Relaxed structures: R3c BiAlO3(11-20) on Fm-3m Cs2ZrCl6(110)

2 cells of BiAlO3(11-20) on 1 of Cs2ZrCl6(110), with [2-201] along [1-10]; the film is strained by −3.6% and −4.6% in the plane and +2.4% along its normal. The learned potential PET-MAD placed the film on the substrate, for up to three pairs of terminations. DFT then relaxed up to 6 Å on each side of the interface, with the rest of the substrate held and the rest of the film rigid, and the same atoms of each slab alone.

The strained slab of R3c BiAlO3(11-20) alone (28 Al, 28 Bi and 84 O atoms), relaxed in r2SCAN+rVV10:
140
Lattice="7.2954 0 0 0 10.3173 0 0 0 32" pbc="T T F"
O 5.306 2.518 6.63
O 5.306 7.677 6.63
O 1.778 2.494 6.712
O 1.778 7.653 6.712
O 7.207 4.283 7.263
O 7.207 9.442 7.264
Bi 3.567 1.631 7.498
Bi 3.567 6.789 7.498
Bi 7.204 1.368 7.605
Bi 7.204 6.526 7.605
Al 1.64 3.896 7.897
Al 5.482 3.865 7.867
Al 5.482 9.024 7.867
Al 1.64 9.055 7.897
O 3.566 3.83 7.991
O 3.566 8.988 7.991
O 1.522 0.264 8.944
O 1.522 5.423 8.944
O 5.614 0.123 9.073
O 5.614 5.282 9.073
O 5.816 2.717 9.207
O 5.816 7.876 9.207
O 1.434 2.871 9.357
O 1.434 8.03 9.357
O 3.578 1.591 10.048
O 3.578 6.75 10.048
Al 1.734 1.384 10.448
Al 1.734 6.542 10.448
Al 5.399 1.383 10.456
Al 5.399 6.542 10.456
Bi 3.518 3.841 10.566
Bi 7.139 3.887 10.565
Bi 3.518 8.999 10.566
Bi 7.139 9.046 10.565
O 7.228 1.451 10.891
O 7.228 6.61 10.891
O 2.038 0.12 11.806
O 5.182 2.833 11.78
O 2.038 5.279 11.806
O 5.182 7.991 11.78
O 2.031 2.694 11.929
O 2.031 7.852 11.929
O 5.177 0.258 11.961
O 5.177 5.416 11.961
O 7.225 4.101 12.978
O 7.225 9.26 12.978
Bi 3.459 1.257 13.258
Bi 7.105 1.258 13.257
Al 1.735 3.988 13.259
Al 5.383 3.987 13.255
Bi 3.459 6.416 13.258
Bi 7.105 6.417 13.257
Al 1.735 9.146 13.259
Al 5.383 9.146 13.255
O 3.577 4.105 13.535
O 3.577 9.263 13.535
O 1.596 0.311 14.48
O 1.596 5.47 14.48
O 5.637 2.701 14.577
O 5.637 7.86 14.577
O 5.638 0.122 14.675
O 5.638 5.281 14.675
O 1.596 2.889 14.773
O 1.596 8.048 14.773
O 3.577 1.522 15.717
O 3.577 6.681 15.717
Al 1.735 1.408 15.994
Al 5.383 1.409 15.998
Bi 3.457 3.837 15.996
Bi 7.107 3.837 15.997
Al 1.735 6.567 15.994
Al 5.383 6.567 15.998
Bi 3.457 8.996 15.996
Bi 7.107 8.995 15.997
O 7.225 1.525 16.274
O 7.225 6.684 16.274
O 5.244 2.891 17.219
O 5.244 8.049 17.219
O 1.989 0.122 17.316
O 1.989 5.28 17.316
O 1.991 2.702 17.414
O 1.991 7.86 17.414
O 5.244 0.31 17.512
O 5.244 5.469 17.512
O 7.225 4.101 18.456
O 7.225 9.26 18.456
Bi 3.459 1.257 18.736
Bi 7.105 1.258 18.735
Al 1.735 3.988 18.738
Al 5.383 3.987 18.733
Bi 3.459 6.416 18.736
Bi 7.105 6.417 18.735
Al 1.735 9.146 18.738
Al 5.383 9.146 18.733
O 3.577 4.105 19.013
O 3.577 9.263 19.013
O 1.596 0.311 19.958
O 1.596 5.47 19.958
O 5.673 2.701 20.062
O 5.673 7.86 20.062
O 5.684 0.125 20.179
O 1.559 2.872 20.23
O 5.684 5.284 20.179
O 1.559 8.03 20.23
O 3.593 1.466 21.11
O 3.593 6.625 21.11
Bi 7.149 3.832 21.443
Bi 3.486 3.872 21.399
Bi 3.486 9.031 21.399
Bi 7.149 8.991 21.443
Al 1.762 1.388 21.521
Al 5.394 1.386 21.535
Al 1.762 6.546 21.521
Al 5.394 6.545 21.535
O 7.24 1.592 21.906
O 7.24 6.75 21.906
O 5.112 2.888 22.623
O 5.112 8.047 22.623
O 2.176 2.709 22.787
O 2.176 7.868 22.787
O 1.967 0.123 22.896
O 1.967 5.282 22.896
O 5.198 0.289 23.06
O 5.198 5.448 23.06
O 7.225 3.828 23.988
O 7.225 8.987 23.988
Al 1.845 3.872 24.112
Al 5.294 3.913 24.088
Al 1.845 9.03 24.112
Al 5.294 9.072 24.088
Bi 3.563 1.372 24.364
Bi 3.563 6.531 24.364
Bi 7.221 1.64 24.515
Bi 7.221 6.798 24.515
O 3.564 4.304 24.715
O 3.564 9.463 24.715
O 5.437 2.529 25.285
O 5.437 7.688 25.285
O 1.657 2.549 25.373
O 1.657 7.708 25.373
